Relaxed crystal structures

W2Mo3C (P4132), no spin, relaxed in r2SCAN:
{"group": "P4_132", "cell": {"a": 6.971}, "sites": [["Mo", "12d", 0.125, 0.2031, 0.4531], ["W", "8c", 0.0638, 0.0638, 0.0638], ["C", "4a", 0.375, 0.375, 0.375]]}

W3Al2C (P4132), relaxed in r2SCAN:
{"group": "P4_132", "cell": {"a": 6.853}, "sites": [["W", "12d", 0.125, 0.2013, 0.4513], ["Al", "8c", 0.0671, 0.0671, 0.0671], ["C", "4a", 0.375, 0.375, 0.375]]}

Cr3Al2C (P4132), no spin, relaxed in r2SCAN:
{"group": "P4_132", "cell": {"a": 6.439}, "sites": [["Cr", "12d", 0.125, 0.201, 0.451], ["Al", "8c", 0.0625, 0.0625, 0.0625], ["C", "4a", 0.375, 0.375, 0.375]]}

Ir3Al2C (P4132), no spin, relaxed in r2SCAN:
{"group": "P4_132", "cell": {"a": 6.724}, "sites": [["Ir", "12d", 0.125, 0.1925, 0.4425], ["Al", "8c", 0.0517, 0.0517, 0.0517], ["C", "4a", 0.375, 0.375, 0.375]]}
